Relaxed structures from a DFT study of these cases:
- an O vacancy near the interface of amorphous SiO2 on amorphous InGaZnO4 (model 2)
- an O vacancy with added N near the interface of amorphous SiO2 on amorphous InGaZnO4 (model 2)

They can include metastable forms and reference structures, such as a clean host or a free molecule. Learned potentials proposed many of the starting structures, and made any amorphous part.

A periodic cell (Ga20In20NO149Si35Zn20, charge +3), relaxed in r2SCAN:
245
Lattice="11 0 0 0 11 0 0 0 26.7144" pbc="T T T"
N 7.318 1.593 0.066
O 3.445 9.028 0.129
In 0.005 9.126 0.098
Zn 9.233 1.232 0.249
In 8.723 6.299 0.414
Zn 10.744 3.654 0.744
Zn 5.948 0.393 0.775
O 6.668 6.833 0.828
O 6.681 9.517 0.843
O 9.774 10.571 1.049
Ga 2.601 10.539 1.116
Zn 2.585 7.537 1.208
O 9.699 7.892 1.432
O 4.34 0.078 1.695
Zn 2.437 2.588 1.734
O 3.922 6.277 1.697
O 1.455 9.225 1.835
O 9.584 2.483 1.88
O 1.085 4.101 2.103
O 1.721 0.885 2.188
O 9.049 5.329 2.23
In 8.337 9.38 2.327
Zn 10.649 0.744 2.504
In 5.66 6.665 2.681
Zn 10.674 6.758 2.666
O 3.685 3.4 2.874
In 8.038 3.414 2.908
O 1.511 6.894 2.978
In 2.836 5.256 3.201
O 6.651 1.996 3.406
Ga 4.663 10.302 3.38
O 7.446 7.672 3.467
O 8.987 10.896 3.588
O 6.772 5.064 3.711
Ga 1.734 8.651 3.659
O 3.632 8.793 3.688
O 6.464 10.193 3.728
In 0.148 3.61 3.899
Zn 4.841 2.423 4.022
Ga 8.431 6.055 3.978
Zn 1.993 0.837 4.311
O 0.215 1.628 4.273
O 4.444 6.252 4.446
O 3.955 0.629 4.463
Ga 7.386 0.678 4.534
O 9.245 4.11 4.54
O 10.017 6.805 4.554
O 0.978 10.04 4.644
O 1.605 4.668 5.105
Zn 10.131 0.095 5.194
Zn 6.921 8.695 5.167
Ga 5.728 5.143 5.404
Ga 3.762 7.726 5.492
O 4.593 3.63 5.617
O 1.849 7.793 5.564
O 8.706 1.375 5.719
O 5.088 9.008 5.982
O 6.719 6.728 6.106
O 8.368 9.588 6.112
O 6.253 0.944 6.229
Ga 2.801 3.626 6.172
In 0.265 6.358 6.222
O 2.397 1.801 6.254
O 7.067 4.217 6.438
In 4.364 0.058 6.504
In 9.098 3.274 6.546
Ga 1.137 9.48 6.49
O 0.031 10.976 6.947
O 4.065 6.634 7.031
O 9.58 5.323 7.181
Zn 6.188 2.674 7.285
O 2.748 9.892 7.259
Zn 7.941 0.393 7.357
Ga 0.944 1.486 7.423
Ga 7.767 5.796 7.354
O 10.905 8.313 7.449
O 10.971 3.041 7.472
Zn 5.632 7.739 7.519
Ga 9.079 8.832 7.611
O 2.841 4.109 7.93
O 8.03 2.27 8.189
O 1.117 6.084 8.215
Ga 3.024 5.973 8.38
O 8.208 7.405 8.378
O 4.481 0.636 8.577
Zn 0.165 4.453 8.831
O 8.406 10.12 8.803
Zn 3.414 2.487 8.865
O 5.413 3.066 9.004
O 5.454 8.761 9.05
O 1.748 1.426 9.081
O 7.218 5.227 9.08
In 3.575 9.722 9.183
Ga 0.701 7.819 9.256
O 2.616 7.749 9.528
O 4.212 5.759 9.815
Ga 8.744 6.144 9.842
Ga 8.612 2.673 9.887
Ga 5.687 4.648 9.947
O 0.522 9.579 10.023
O 10.004 1.49 10.112
Zn 9.829 10.555 10.087
O 9.498 4.355 10.201
O 10.351 7.063 10.237
In 7.032 8.905 10.354
In 5.3 1.305 10.478
Ga 0.73 1.959 10.501
O 3.726 2.648 10.828
O 1.053 3.804 10.763
O 7.35 2.105 11.136
Ga 3.743 7.067 11.141
O 3.516 10.603 11.062
O 7.906 7.087 11.2
O 6.094 10.584 11.341
Ga 2.741 3.915 11.635
O 8.721 9.721 11.551
In 1.588 10.103 11.734
O 5.923 4.712 11.766
O 5.341 7.854 11.869
Zn 10.55 4.591 11.955
O 0.924 1.09 12.083
O 3 5.667 12.224
In 9.659 7.941 12.279
O 2.733 8.255 12.253
In 7.575 0.337 12.545
Zn 6.927 3.358 12.711
O 10.824 6.279 12.767
In 6.714 6.377 12.801
In 4.403 9.622 12.784
Zn 1.505 7.015 13.146
O 0.318 9.035 13.264
O 2.59 3.371 13.385
O 6.126 1.835 13.51
O 8.11 4.708 13.512
O 10.365 3.454 13.631
O 9.011 0.74 13.849
O 8.197 7.539 13.849
O 2.445 10.466 13.784
In 0.958 2.056 13.897
O 5.649 10.465 14.184
In 3.481 5.007 14.261
O 5.281 6.168 14.402
Si 1.137 9.825 14.466
Si 9.178 4.078 14.592
Si 5.598 0.973 14.796
O 0.175 0.042 14.984
O 2.164 6.455 15.004
Si 9.531 10.982 15.15
O 4.137 1.462 15.307
O 8.939 9.503 15.307
O 8.292 3.006 15.424
Si 8.166 8.099 15.371
O 4.014 8.184 15.586
O 1.632 2.446 15.733
Si 5.294 7.191 15.7
O 1.422 8.864 15.716
O 9.822 5.021 15.76
O 6.592 8.11 15.779
Si 2.502 7.707 15.998
O 6.611 1.126 16.061
Si 3.142 2.366 16.191
O 3.854 3.939 16.158
O 9.208 0.785 16.504
Si 7.992 1.844 16.504
O 8.88 7.26 16.532
O 5.087 6.177 16.946
Si 9.336 5.824 17.091
Si 4.603 4.718 17.432
O 2.479 7.4 17.564
O 3.107 1.945 17.737
O 8.113 5.075 17.846
O 5.833 3.824 17.9
O 7.967 2.426 18.007
O 10.455 6.085 18.223
O 0.661 0.829 18.461
Si 7.34 3.821 18.495
O 3.549 4.855 18.622
Si 1.963 1.769 18.862
Si 2.466 7.915 19.094
O 1.373 3.192 19.346
O 2.842 9.474 19.253
O 9.746 9.811 19.282
Si 10.764 0.067 19.589
Si 10.781 6.545 19.744
O 1.025 7.561 19.706
O 2.804 1.025 20.049
O 3.538 7.105 19.972
O 7.315 3.871 20.116
Si 3.729 5.522 20.094
O 9.874 1.129 20.459
O 9.623 7.428 20.488
Si 2.454 10.499 20.455
O 0.104 5.187 20.593
O 5.243 5.386 20.586
Si 9.229 8.997 20.623
O 0.862 10.439 20.614
Si 1.247 4.037 20.715
O 2.655 4.786 21.048
O 7.639 9.054 21.005
Si 6.261 4.346 21.237
O 5.373 3.134 21.839
Si 9.394 0.555 21.903
O 0.967 2.947 21.881
O 9.774 9.931 21.902
O 3.096 10.1 21.865
O 7.776 0.513 22.096
Si 7.202 9.985 22.28
O 5.614 9.946 22.354
O 6.984 5.122 22.452
Si 4.227 10.508 22.914
O 10.073 1.478 23.048
O 4.325 1.098 23.11
Si 4.834 2.587 23.241
Si 0.447 2.318 23.253
O 9.286 4.67 23.613
Si 7.918 5.51 23.664
O 8.435 7.029 23.668
O 7.752 9.508 23.751
O 3.627 3.466 23.934
O 1.427 1.328 24.102
O 6.09 2.702 24.305
O 0.395 3.546 24.319
O 0.544 6.14 24.27
O 3.887 9.91 24.371
Si 8.719 8.437 24.452
Si 10.563 4.881 24.57
O 2.949 7.452 24.706
O 10.172 8.872 24.912
O 7.125 5.065 25.097
Si 1.757 6.521 25.29
Si 3.876 8.637 25.342
Si 6.252 3.738 25.515
Si 3.32 3.784 25.494
O 5.422 8.115 25.493
Si 1.337 1.39 25.722
O 2.418 5.082 25.749
O 8.011 8.005 25.902
O 10.038 4.974 26.143
O 4.801 4.003 26.184
O 2.565 2.482 26.252
O 1.587 10.899 26.29
O 10.96 1.973 26.36
O 1.133 7.248 26.595
Si 6.549 8.184 26.622
O 7.21 2.962 26.68

A periodic cell (Ga20In20NO149Si35Zn20, charge +1), relaxed in r2SCAN:
245
Lattice="11 0 0 0 11 0 0 0 26.7144" pbc="T T T"
N 7.314 1.609 0.102
O 3.456 9.007 0.129
In 0.013 9.129 0.1
Zn 9.182 1.24 0.221
O 7.175 3.159 0.319
In 8.69 6.276 0.372
Zn 10.778 3.641 0.698
O 6.648 6.832 0.811
Zn 6.021 0.531 0.933
O 6.662 9.512 0.882
O 9.794 10.579 1.012
Ga 2.631 10.54 1.115
Zn 2.576 7.527 1.208
O 9.688 7.877 1.395
O 4.357 0.06 1.712
Zn 2.444 2.578 1.747
O 3.896 6.261 1.7
O 1.468 9.224 1.819
O 9.698 2.53 1.955
O 1.109 4.114 2.067
O 1.724 0.877 2.175
O 9.014 5.308 2.171
In 8.325 9.37 2.304
Zn 10.639 0.726 2.484
In 7.922 3.385 2.654
In 5.639 6.655 2.673
Zn 10.64 6.769 2.656
O 3.697 3.401 2.862
O 1.484 6.892 2.963
In 2.797 5.236 3.204
O 6.623 1.984 3.403
Ga 4.662 10.288 3.39
O 7.44 7.63 3.454
Ga 1.733 8.64 3.647
O 8.984 10.874 3.554
O 6.71 5.028 3.657
O 3.628 8.777 3.686
O 6.458 10.178 3.749
In 0.016 3.562 3.765
Ga 8.408 5.956 3.945
Zn 4.827 2.411 4.028
Zn 1.982 0.829 4.307
O 0.219 1.615 4.278
O 4.41 6.239 4.446
O 3.937 0.614 4.466
Ga 7.388 0.68 4.509
O 9.133 4.081 4.458
O 9.987 6.752 4.525
O 0.983 10.022 4.633
O 1.528 4.621 5.065
Zn 6.918 8.662 5.145
Zn 10.123 0.091 5.177
Ga 5.702 5.109 5.372
Ga 3.748 7.713 5.494
O 4.538 3.625 5.6
O 1.831 7.766 5.551
O 8.688 1.355 5.695
O 5.078 8.991 5.981
Ga 2.741 3.604 6.146
O 6.685 6.7 6.094
O 8.354 9.564 6.092
O 6.229 0.937 6.235
In 0.259 6.314 6.175
O 2.382 1.773 6.274
O 7.031 4.198 6.428
In 4.347 0.049 6.503
In 9.072 3.252 6.478
Ga 1.12 9.46 6.476
O 0.012 10.943 6.947
O 4.034 6.64 7.045
O 9.559 5.296 7.148
O 2.734 9.857 7.248
Zn 7.918 0.384 7.331
Zn 6.186 2.653 7.305
Ga 7.742 5.77 7.332
Ga 0.913 1.46 7.424
O 10.89 8.29 7.435
O 10.938 3.016 7.453
Zn 5.622 7.724 7.51
Ga 9.068 8.817 7.581
O 2.806 4.098 7.905
O 8.061 2.264 8.165
O 1.091 6.074 8.202
O 8.195 7.389 8.347
Ga 2.997 5.942 8.371
O 4.454 0.604 8.573
Zn 0.107 4.448 8.777
O 8.394 10.101 8.79
Zn 3.363 2.481 8.856
O 5.413 3.043 9.02
O 1.696 1.396 9.09
O 7.195 5.23 9.075
O 5.435 8.723 9.062
Ga 0.677 7.802 9.235
In 3.561 9.704 9.171
O 2.592 7.735 9.54
O 4.177 5.733 9.82
Ga 8.723 6.155 9.817
Ga 8.608 2.682 9.853
Ga 5.664 4.626 9.932
O 0.512 9.563 10.02
Zn 9.836 10.553 10.043
O 9.975 1.487 10.166
O 9.489 4.367 10.18
O 10.329 7.061 10.228
In 7.039 8.931 10.32
In 5.269 1.319 10.446
Ga 0.71 1.961 10.511
O 3.676 2.615 10.84
O 1.035 3.803 10.787
O 7.354 2.131 11.128
Ga 3.71 7.068 11.13
O 3.502 10.583 11.056
O 7.886 7.101 11.183
O 6.093 10.604 11.328
O 8.727 9.726 11.536
Ga 2.733 3.901 11.64
In 1.575 10.1 11.729
O 5.905 4.719 11.762
Zn 10.56 4.64 11.932
O 5.309 7.849 11.873
O 0.916 1.088 12.098
O 2.979 5.666 12.224
In 9.659 7.929 12.252
O 2.709 8.251 12.27
In 7.62 0.376 12.47
Zn 6.915 3.368 12.694
O 10.776 6.278 12.844
In 6.693 6.393 12.777
In 4.397 9.628 12.763
Zn 1.472 7.007 13.136
O 0.29 9.063 13.269
O 2.58 3.391 13.409
O 6.155 1.824 13.507
O 8.078 4.718 13.538
O 10.34 3.449 13.625
O 8.164 7.567 13.837
O 2.433 10.476 13.793
O 8.981 0.729 13.871
In 0.95 2.076 13.895
In 3.472 5.036 14.248
O 5.603 10.455 14.203
O 5.276 6.186 14.409
Si 1.123 9.836 14.464
Si 9.168 4.082 14.588
Si 5.601 0.969 14.78
O 0.162 0.048 15.005
O 2.16 6.459 15.037
Si 9.52 10.979 15.162
O 4.145 1.494 15.285
O 8.947 9.494 15.347
O 8.287 3.019 15.446
Si 8.153 8.101 15.363
O 4.007 8.201 15.605
O 1.629 2.446 15.743
Si 5.287 7.209 15.703
O 1.41 8.873 15.72
O 9.832 5.006 15.769
O 6.584 8.129 15.796
Si 2.494 7.723 16.008
O 6.598 1.128 16.065
Si 3.147 2.385 16.169
O 3.862 3.958 16.16
O 9.192 0.785 16.518
Si 7.978 1.847 16.508
O 8.851 7.235 16.519
O 5.088 6.198 16.956
Si 9.353 5.823 17.087
Si 4.614 4.733 17.431
O 2.485 7.444 17.585
O 3.131 1.958 17.72
O 5.854 3.861 17.915
O 8.166 5.067 17.893
O 7.949 2.42 18.022
O 10.49 6.129 18.198
O 0.685 0.831 18.451
Si 7.356 3.827 18.521
O 3.567 4.858 18.632
Si 1.984 1.783 18.837
Si 2.498 7.924 19.124
O 1.38 3.202 19.321
O 2.887 9.478 19.316
O 9.792 9.808 19.272
Si 10.794 0.075 19.586
Si 10.804 6.551 19.733
O 1.062 7.554 19.743
O 2.831 1.057 20.026
O 3.578 7.098 19.98
O 7.333 3.886 20.145
Si 3.745 5.511 20.109
O 9.887 1.129 20.445
O 9.642 7.432 20.473
Si 2.49 10.544 20.48
O 0.1 5.178 20.567
O 5.24 5.342 20.637
Si 9.255 9.002 20.612
O 0.896 10.471 20.62
Si 1.247 4.031 20.702
O 2.645 4.791 21.044
O 7.664 9.064 20.98
Si 6.297 4.344 21.296
Si 9.417 0.555 21.896
O 0.973 2.931 21.855
O 5.479 3.104 21.927
O 9.804 9.933 21.885
O 3.127 10.232 21.907
O 7.799 0.51 22.078
O 5.63 9.933 22.327
Si 7.221 9.983 22.267
O 6.994 5.159 22.501
O 10.106 1.469 23.036
Si 4.288 10.542 22.96
Si 0.477 2.316 23.249
O 4.504 1.102 23.252
Si 4.979 2.609 23.37
O 9.308 4.678 23.603
Si 7.939 5.514 23.724
O 8.466 7.032 23.701
O 7.774 9.503 23.724
O 3.719 3.468 23.978
O 1.469 1.342 24.095
O 0.582 6.142 24.237
O 0.421 3.556 24.286
O 6.217 2.802 24.424
O 3.901 9.893 24.371
Si 8.73 8.45 24.471
Si 10.593 4.891 24.553
O 2.979 7.445 24.69
O 10.189 8.887 24.901
O 7.214 5.105 25.193
Si 1.782 6.521 25.277
Si 3.897 8.627 25.35
Si 3.382 3.802 25.531
O 5.446 8.123 25.483
Si 1.373 1.401 25.725
Si 6.355 3.759 25.717
O 2.44 5.084 25.736
O 8.013 8.049 25.914
O 10.083 4.989 26.121
O 4.836 4.056 26.238
O 10.982 1.966 26.337
O 2.599 2.496 26.253
O 1.642 10.908 26.273
O 1.145 7.255 26.566
Si 6.546 8.207 26.641

A periodic cell (Ga20In20NO149Si35Zn20, charge +2, net moment 1 μB), relaxed in r2SCAN:
245
Lattice="11 0 0 0 11 0 0 0 26.7144" pbc="T T T"
Si 6.397 8.095 0.029
O 3.375 9.083 0.093
In 10.997 9.128 0.135
Zn 9.328 1.247 0.203
O 7.402 1.352 0.163
N 6.583 2.376 0.333
In 8.84 6.26 0.322
O 6.828 6.587 0.562
Zn 10.794 3.674 0.757
O 9.718 10.571 1.03
Ga 2.586 10.571 1.105
Zn 2.641 7.538 1.189
O 9.677 7.885 1.373
O 6.151 8.843 1.456
O 4.027 6.271 1.63
O 4.28 0.218 1.702
Zn 5.227 1.94 1.698
Zn 2.385 2.547 1.735
O 9.573 2.503 1.822
O 1.445 9.233 1.827
O 1.189 4.085 2.106
O 1.63 0.883 2.17
O 9.197 5.317 2.175
In 8.208 9.409 2.266
Zn 10.579 0.736 2.533
In 5.778 6.841 2.566
Zn 10.759 6.785 2.583
O 3.935 3.225 2.651
In 8.05 3.431 2.879
O 1.609 6.873 2.914
In 2.995 5.218 3.13
Ga 4.695 10.292 3.272
O 6.571 2.033 3.374
O 7.573 7.669 3.506
O 8.953 10.907 3.545
O 6.845 5.104 3.633
Ga 1.753 8.64 3.643
O 3.645 8.813 3.652
O 6.459 10.215 3.784
In 0.194 3.649 3.908
Ga 8.54 6.051 3.909
Zn 1.97 0.814 4.304
O 0.212 1.663 4.276
Zn 4.791 2.359 4.295
O 4.533 6.313 4.352
O 3.937 0.58 4.457
Ga 7.376 0.702 4.513
O 9.27 4.126 4.5
O 10.137 6.788 4.488
O 0.976 10.04 4.618
O 1.726 4.67 4.993
Zn 10.091 0.11 5.191
Zn 6.958 8.7 5.177
Ga 5.795 5.204 5.323
Ga 3.794 7.737 5.44
O 4.55 3.771 5.549
O 1.874 7.812 5.529
O 8.676 1.437 5.662
O 5.107 9.01 5.986
O 6.721 6.764 6.109
O 8.392 9.643 6.109
O 6.21 1.038 6.194
O 2.428 1.85 6.244
Ga 2.795 3.683 6.202
In 0.273 6.429 6.224
O 7.072 4.242 6.401
In 4.389 0.031 6.507
In 9.127 3.307 6.521
Ga 1.146 9.522 6.467
O 0.045 0.019 6.922
O 4.055 6.648 6.988
O 9.583 5.365 7.119
Zn 7.956 0.445 7.335
Zn 6.254 2.716 7.337
Ga 7.777 5.827 7.337
O 2.748 9.91 7.263
Ga 0.967 1.519 7.411
O 0.026 3.104 7.418
O 10.917 8.357 7.434
Zn 5.611 7.745 7.528
Ga 9.085 8.877 7.613
O 2.849 4.155 7.953
O 8.113 2.305 8.17
O 1.125 6.122 8.195
Ga 3.041 6.024 8.376
O 8.225 7.437 8.36
O 4.506 0.634 8.572
Zn 0.224 4.465 8.837
O 8.413 10.164 8.802
Zn 3.417 2.513 8.874
O 5.452 3.085 9.027
O 1.744 1.444 9.075
O 7.251 5.25 9.065
O 5.454 8.762 9.067
In 3.581 9.755 9.193
Ga 0.711 7.859 9.252
O 2.626 7.769 9.523
O 4.26 5.819 9.795
Ga 8.768 6.184 9.826
Ga 8.652 2.711 9.879
Ga 5.712 4.673 9.935
O 0.549 9.615 10.024
O 10.029 1.518 10.138
Zn 9.85 10.583 10.08
O 9.537 4.394 10.184
O 10.363 7.108 10.224
In 7.043 8.941 10.358
In 5.316 1.348 10.461
Ga 0.761 1.974 10.517
O 1.075 3.827 10.771
O 3.72 2.643 10.85
O 7.393 2.143 11.134
Ga 3.769 7.096 11.146
O 3.524 10.621 11.076
O 7.92 7.112 11.195
O 6.114 10.63 11.348
O 8.743 9.745 11.551
Ga 2.767 3.921 11.652
O 5.947 4.749 11.759
In 1.599 10.123 11.755
O 5.36 7.891 11.89
Zn 10.583 4.643 11.956
O 0.948 1.117 12.11
O 3.042 5.683 12.219
In 9.685 7.949 12.277
O 2.746 8.272 12.262
In 7.63 0.382 12.52
Zn 6.943 3.389 12.695
O 10.816 6.297 12.828
In 6.73 6.412 12.806
In 4.421 9.663 12.791
Zn 1.516 7.013 13.123
O 0.314 9.086 13.275
O 2.584 3.418 13.413
O 6.195 1.855 13.527
O 8.103 4.734 13.541
O 10.356 3.46 13.636
O 2.454 10.484 13.816
O 9.012 0.758 13.894
In 0.968 2.092 13.923
O 8.197 7.592 13.858
O 5.657 10.491 14.214
In 3.505 5.035 14.271
O 5.298 6.198 14.424
Si 1.138 9.847 14.487
Si 9.183 4.097 14.6
Si 5.639 1.005 14.805
O 0.181 0.062 15.033
O 2.178 6.464 15.008
Si 9.536 0.012 15.197
O 4.171 1.521 15.274
Si 8.171 8.129 15.386
O 8.947 9.533 15.372
O 8.306 3.05 15.479
O 4.014 8.2 15.631
Si 5.304 7.218 15.725
O 1.42 8.868 15.73
O 1.665 2.469 15.761
O 9.844 5.041 15.758
O 6.597 8.143 15.804
Si 2.498 7.709 16.007
O 6.616 1.177 16.103
Si 3.182 2.39 16.192
O 3.894 3.965 16.201
O 8.876 7.267 16.54
O 9.209 0.825 16.551
Si 7.998 1.894 16.561
O 5.114 6.205 16.977
Si 9.37 5.842 17.086
Si 4.643 4.746 17.471
O 2.458 7.367 17.571
O 3.179 1.911 17.725
O 8.184 5.106 17.913
O 5.883 3.887 17.978
O 7.977 2.473 18.078
O 10.539 6.102 18.17
O 0.701 0.834 18.443
Si 7.383 3.884 18.586
O 3.609 4.866 18.682
Si 2.026 1.746 18.84
Si 2.467 7.891 19.096
O 2.795 9.463 19.214
O 9.85 9.756 19.181
O 1.455 3.189 19.293
Si 10.784 0.06 19.544
Si 10.805 6.504 19.715
O 1.054 7.513 19.76
O 2.853 0.992 20.032
O 3.57 7.123 19.977
O 7.354 4.016 20.217
Si 3.749 5.541 20.152
O 9.802 1.062 20.391
O 9.615 7.378 20.416
Si 2.454 10.476 20.44
O 0.093 5.124 20.541
Si 9.255 8.958 20.498
O 0.865 10.498 20.625
Si 1.268 4.006 20.67
O 5.226 5.421 20.747
O 7.645 9.069 20.763
O 2.637 4.8 21.061
Si 6.31 4.442 21.384
O 0.982 2.86 21.78
O 9.779 9.853 21.803
O 3.083 9.982 21.827
Si 9.387 0.467 21.853
O 5.528 3.152 21.962
O 7.788 0.377 22.148
Si 7.204 9.839 22.138
O 5.616 9.864 22.232
O 6.94 5.271 22.651
Si 4.245 10.437 22.829
O 4.271 1.043 22.874
O 10.085 1.412 22.97
Si 0.448 2.275 23.167
Si 4.827 2.478 23.235
O 9.308 4.866 23.538
O 7.75 9.059 23.456
O 3.617 3.39 23.883
Si 7.849 5.381 23.959
O 1.42 1.314 24.054
O 0.366 3.551 24.159
O 0.571 6.17 24.213
O 3.988 9.896 24.324
O 5.957 2.359 24.412
Si 10.604 4.906 24.493
O 8.163 6.814 24.704
O 2.882 7.525 24.654
Si 8.492 8.473 24.733
O 10.018 8.768 25.036
O 7.256 4.497 25.22
Si 1.756 6.541 25.262
Si 3.851 8.652 25.331
Si 3.298 3.764 25.428
Si 6.176 3.367 25.643
O 5.297 7.95 25.583
Si 1.327 1.393 25.674
O 2.428 5.087 25.658
O 10.14 4.92 26.083
O 7.677 8.871 26.104
O 2.539 2.478 26.202
O 4.751 3.957 26.151
O 10.965 2.036 26.275
O 1.536 10.913 26.275
O 1.142 7.222 26.596

A periodic cell (Ga20In20NO149Si35Zn20, charge +4, net moment 1 μB), relaxed in r2SCAN:
245
Lattice="11 0 0 0 11 0 0 0 26.7144" pbc="T T T"
O 7.186 2.984 0.035
N 7.322 1.601 0.09
O 3.45 9.023 0.132
In 0.007 9.124 0.093
Zn 9.263 1.233 0.219
In 8.728 6.29 0.394
Zn 10.764 3.655 0.726
Zn 5.94 0.365 0.762
O 6.676 6.827 0.834
O 6.679 9.506 0.849
O 9.77 10.571 1.049
Ga 2.604 10.535 1.11
Zn 2.59 7.531 1.198
O 9.699 7.886 1.431
O 4.337 0.075 1.698
Zn 2.452 2.591 1.714
O 3.924 6.275 1.709
O 1.455 9.226 1.835
O 9.613 2.484 1.884
O 1.1 4.109 2.093
O 1.724 0.889 2.189
O 9.048 5.328 2.223
In 8.343 9.369 2.321
Zn 10.655 0.75 2.488
In 5.67 6.654 2.68
Zn 10.679 6.756 2.657
O 3.656 3.382 2.925
In 8.042 3.416 2.869
O 1.512 6.895 2.988
In 2.833 5.255 3.198
O 6.667 1.999 3.408
Ga 4.665 10.292 3.375
O 7.451 7.664 3.483
Ga 1.729 8.653 3.649
O 8.99 10.886 3.596
O 6.78 5.061 3.723
O 3.626 8.79 3.703
O 6.465 10.182 3.73
In 0.145 3.599 3.867
Zn 4.861 2.418 4.021
Ga 8.444 6.045 3.966
Zn 2.002 0.838 4.283
O 0.22 1.624 4.286
O 3.958 0.625 4.456
Ga 7.392 0.668 4.516
O 9.247 4.092 4.528
O 4.457 6.242 4.459
O 10.025 6.792 4.558
O 0.978 10.036 4.65
O 1.599 4.658 5.112
Zn 10.152 0.086 5.18
Zn 6.922 8.685 5.172
Ga 5.749 5.148 5.414
Ga 3.759 7.72 5.482
O 1.844 7.789 5.578
O 8.715 1.337 5.737
O 4.627 3.612 5.653
O 5.084 9.001 5.989
O 8.358 9.564 6.144
O 6.253 0.936 6.212
Ga 2.811 3.614 6.152
In 0.281 6.343 6.214
O 6.726 6.734 6.165
O 2.41 1.79 6.262
In 4.359 0.052 6.485
In 9.095 3.258 6.521
O 7.092 4.226 6.451
Ga 1.147 9.464 6.492
O 0.024 10.949 6.949
O 4.043 6.631 7.033
Zn 6.153 2.679 7.23
O 9.609 5.29 7.193
Zn 7.912 0.359 7.346
O 2.747 9.906 7.269
Ga 0.946 1.458 7.41
Ga 7.8 5.795 7.378
O 10.942 2.991 7.49
Zn 5.604 7.732 7.522
O 10.928 8.306 7.496
Ga 9.106 8.834 7.629
O 2.829 4.093 7.918
O 7.975 2.257 8.177
O 1.113 6.085 8.249
Ga 3.015 5.947 8.37
O 8.332 7.371 8.438
O 4.494 0.649 8.564
Zn 3.404 2.465 8.83
Zn 0.142 4.442 8.784
O 8.387 10.107 8.822
O 5.423 3.075 8.984
O 1.747 1.395 9.077
O 7.199 5.258 9.101
O 5.453 8.745 9.061
In 3.59 9.738 9.178
Ga 0.726 7.814 9.279
O 2.626 7.777 9.539
O 4.181 5.746 9.822
Ga 8.572 2.661 9.87
Ga 5.67 4.654 9.948
Ga 8.733 6.126 9.898
O 9.981 1.505 10.103
O 0.466 9.547 10.081
Zn 9.806 10.579 10.096
O 9.464 4.343 10.205
O 10.413 7.015 10.364
In 7.03 8.925 10.354
In 5.284 1.301 10.472
Ga 0.716 1.957 10.471
O 1.039 3.8 10.737
O 3.758 2.718 10.783
O 3.52 10.652 11.05
O 7.317 2.11 11.13
Ga 3.752 7.087 11.127
O 7.93 7.122 11.232
O 6.08 10.586 11.348
Ga 2.727 3.957 11.599
O 8.693 9.772 11.576
In 1.6 10.126 11.726
O 5.918 4.733 11.763
Zn 10.504 4.471 11.932
O 5.354 7.859 11.868
O 0.898 1.096 12.063
O 2.97 5.704 12.219
O 2.761 8.301 12.233
In 9.61 8.043 12.334
O 10.868 6.294 12.511
In 7.531 0.365 12.576
Zn 6.91 3.372 12.704
In 6.709 6.382 12.81
In 4.42 9.645 12.77
Zn 1.54 7.066 13.123
O 2.591 3.378 13.34
O 0.337 8.961 13.294
O 6.097 1.869 13.515
O 8.13 4.702 13.479
O 10.394 3.495 13.647
O 9 0.784 13.839
O 2.413 10.487 13.769
In 0.979 2.047 13.879
O 8.243 7.481 13.884
O 5.657 10.495 14.176
In 3.457 5.005 14.262
O 5.267 6.155 14.393
Si 1.128 9.826 14.477
Si 9.175 4.094 14.598
Si 5.582 1.001 14.805
O 0.148 0.038 14.955
O 2.122 6.48 14.969
Si 9.506 0.004 15.135
O 8.904 9.522 15.242
O 4.112 1.466 15.302
O 8.309 3.019 15.431
Si 8.164 8.105 15.388
O 4.001 8.171 15.567
O 1.624 2.476 15.71
O 9.794 5.088 15.733
Si 5.282 7.18 15.693
O 6.58 8.103 15.743
O 1.429 8.891 15.738
Si 2.49 7.71 16
O 6.597 1.164 16.062
Si 3.125 2.376 16.194
O 3.842 3.947 16.155
O 9.186 0.781 16.501
Si 7.988 1.861 16.515
O 8.881 7.313 16.575
O 5.083 6.176 16.941
Si 9.323 5.854 17.101
Si 4.599 4.718 17.438
O 2.476 7.386 17.557
O 3.085 1.944 17.731
O 8.092 5.093 17.823
O 5.832 3.823 17.893
O 7.976 2.447 18.012
O 10.45 6.075 18.226
O 0.649 0.824 18.462
Si 7.337 3.839 18.499
O 3.547 4.85 18.625
Si 1.95 1.764 18.868
Si 2.465 7.907 19.095
O 1.365 3.191 19.343
O 2.843 9.465 19.251
O 9.743 9.805 19.285
Si 10.761 0.059 19.597
O 1.022 7.553 19.698
Si 10.778 6.538 19.751
O 2.801 1.02 20.042
O 3.537 7.096 19.968
O 7.322 3.896 20.117
Si 3.725 5.514 20.102
O 9.876 1.122 20.47
O 9.62 7.422 20.489
Si 2.457 10.493 20.456
O 0.099 5.181 20.597
O 5.236 5.374 20.596
Si 9.227 8.991 20.628
O 0.865 10.429 20.613
Si 1.241 4.03 20.717
O 7.638 9.049 21.008
O 2.649 4.778 21.051
Si 6.268 4.352 21.25
Si 9.397 0.545 21.914
O 0.964 2.934 21.876
O 5.409 3.126 21.862
O 9.777 9.921 21.907
O 3.099 10.108 21.869
O 7.78 0.507 22.107
Si 7.201 9.98 22.282
O 5.613 9.938 22.354
O 6.984 5.138 22.463
Si 4.232 10.508 22.918
O 4.348 1.096 23.128
O 10.084 1.462 23.061
Si 0.455 2.31 23.253
Si 4.863 2.583 23.262
O 9.29 4.66 23.609
Si 7.928 5.509 23.672
O 8.459 7.024 23.68
O 7.747 9.501 23.755
O 3.651 3.467 23.941
O 1.449 1.329 24.099
O 6.109 2.696 24.342
O 0.406 3.542 24.313
O 0.546 6.14 24.267
O 3.892 9.909 24.377
Si 8.724 8.438 24.454
Si 10.57 4.876 24.56
O 2.949 7.452 24.707
O 10.174 8.884 24.915
O 7.147 5.067 25.115
Si 1.757 6.518 25.288
Si 3.878 8.634 25.341
Si 6.27 3.743 25.546
Si 3.337 3.793 25.495
O 5.422 8.105 25.497
Si 1.36 1.392 25.716
O 2.419 5.081 25.751
O 8.016 8.004 25.906
O 10.047 4.968 26.137
O 4.81 4.027 26.193
O 2.586 2.484 26.258
O 1.596 10.9 26.29
O 10.983 1.975 26.355
O 1.133 7.244 26.597
Si 6.551 8.175 26.621
